Relaxed structures: Fddd TiSi2(111) on P-3m1 BaMg2As2(0001)

6 cells of TiSi2(111) on 8 of BaMg2As2(0001), with [2-1-1] along [1-100]; the film is strained by +2.7% and −0.2% in the plane and −0.2% along its normal. The learned potential PET-MAD placed the film on the substrate, for up to three pairs of terminations. DFT then relaxed up to 6 Å on each side of the interface, with the rest of the substrate held and the rest of the film rigid, and the same atoms of each slab alone.

The strained slab of Fddd TiSi2(111) alone (96 Si and 48 Ti atoms), relaxed in r2SCAN+rVV10:
144
Lattice="0 7.7389 0 -17.8722 0 0 0 0 26.88" pbc="T T F"
Si -11.918 0.619 6.493
Si -5.96 0.619 6.493
Si -0.003 0.619 6.493
Si -14.896 4.488 6.493
Si -8.939 4.489 6.493
Si -2.982 4.489 6.493
Si -15.548 0.745 7.11
Si -9.59 0.745 7.11
Si -3.633 0.745 7.109
Si -12.569 4.614 7.11
Si -6.612 4.614 7.11
Si -0.654 4.614 7.11
Ti -13.638 2.298 7.417
Ti -7.68 2.298 7.417
Ti -1.723 2.298 7.417
Ti -16.616 6.167 7.417
Ti -10.659 6.167 7.417
Ti -4.702 6.167 7.417
Ti -16.692 3.01 8.227
Ti -10.735 3.01 8.227
Ti -4.778 3.01 8.227
Ti -13.714 6.88 8.227
Ti -7.756 6.88 8.227
Ti -1.799 6.88 8.227
Si -17.68 0.678 8.825
Si -11.723 0.678 8.825
Si -5.765 0.678 8.825
Si -14.702 4.548 8.825
Si -8.744 4.548 8.825
Si -2.787 4.548 8.825
Si -14.708 1.433 9.559
Si -8.751 1.433 9.559
Si -2.794 1.433 9.558
Si -17.687 5.302 9.558
Si -11.73 5.302 9.559
Si -5.772 5.302 9.559
Si -12.771 3.04 9.854
Si -6.813 3.04 9.854
Si -0.856 3.04 9.854
Si -15.749 6.91 9.854
Si -9.792 6.91 9.854
Si -3.834 6.91 9.854
Si -15.811 3.768 10.829
Si -9.853 3.768 10.829
Si -3.896 3.768 10.829
Si -12.832 7.638 10.829
Si -6.875 7.638 10.829
Si -0.917 7.638 10.829
Ti -16.741 1.421 11.112
Ti -10.783 1.421 11.112
Ti -4.826 1.421 11.112
Ti -13.762 5.29 11.112
Ti -7.804 5.29 11.112
Ti -1.847 5.29 11.112
Ti -13.836 2.192 12.055
Ti -7.879 2.192 12.055
Ti -1.921 2.192 12.055
Ti -16.815 6.061 12.055
Ti -10.858 6.061 12.055
Ti -4.9 6.061 12.055
Si -17.765 3.711 12.37
Si -11.807 3.711 12.37
Si -5.85 3.711 12.37
Si -14.786 7.581 12.37
Si -8.829 7.581 12.37
Si -2.871 7.581 12.37
Si -17.779 0.604 13.296
Si -11.821 0.604 13.296
Si -5.864 0.604 13.296
Si -14.8 4.473 13.296
Si -8.843 4.473 13.296
Si -2.885 4.473 13.296
Si -15.887 2.219 13.582
Si -9.93 2.219 13.582
Si -3.972 2.219 13.582
Si -12.908 6.088 13.582
Si -6.951 6.088 13.582
Si -0.994 6.088 13.582
Si -12.919 2.983 14.504
Si -6.962 2.983 14.504
Si -1.005 2.983 14.504
Si -15.898 6.853 14.504
Si -9.941 6.853 14.504
Si -3.983 6.853 14.504
Ti -13.873 0.636 14.822
Ti -7.916 0.636 14.822
Ti -1.958 0.636 14.822
Ti -16.852 4.506 14.822
Ti -10.894 4.506 14.822
Ti -4.937 4.506 14.822
Ti -16.922 1.383 15.734
Ti -10.964 1.383 15.734
Ti -5.007 1.383 15.734
Ti -13.943 5.252 15.734
Ti -7.986 5.252 15.734
Ti -2.028 5.252 15.734
Si -14.848 2.902 16.04
Si -8.891 2.902 16.04
Si -2.933 2.902 16.04
Si -17.827 6.771 16.04
Si -11.87 6.771 16.04
Si -5.912 6.771 16.04
Si -11.959 3.656 17.008
Si -6.001 3.656 17.008
Si -0.044 3.656 17.008
Si -14.937 7.525 17.008
Si -8.98 7.525 17.008
Si -3.023 7.525 17.008
Si -13.013 1.376 17.291
Si -7.055 1.376 17.291
Si -1.098 1.376 17.291
Si -15.992 5.246 17.291
Si -10.034 5.246 17.291
Si -4.077 5.246 17.291
Si -16.039 2.167 18
Si -10.082 2.167 18
Si -4.124 2.167 18
Si -13.06 6.036 18
Si -7.103 6.036 18
Si -1.146 6.036 18
Ti -13.988 3.652 18.627
Ti -8.031 3.652 18.627
Ti -2.074 3.652 18.627
Ti -16.967 7.521 18.627
Ti -11.01 7.521 18.627
Ti -5.052 7.521 18.627
Ti -14.071 0.498 19.427
Ti -8.114 0.498 19.427
Ti -2.156 0.498 19.427
Ti -17.05 4.368 19.427
Ti -11.092 4.368 19.427
Ti -5.135 4.368 19.427
Si -12.172 2.063 19.762
Si -6.215 2.063 19.762
Si -0.258 2.063 19.762
Si -15.151 5.933 19.762
Si -9.194 5.933 19.762
Si -3.236 5.933 19.762
Si -15.787 2.194 20.32
Si -9.83 2.194 20.32
Si -3.872 2.194 20.32
Si -12.808 6.063 20.32
Si -6.851 6.063 20.32
Si -0.894 6.063 20.32
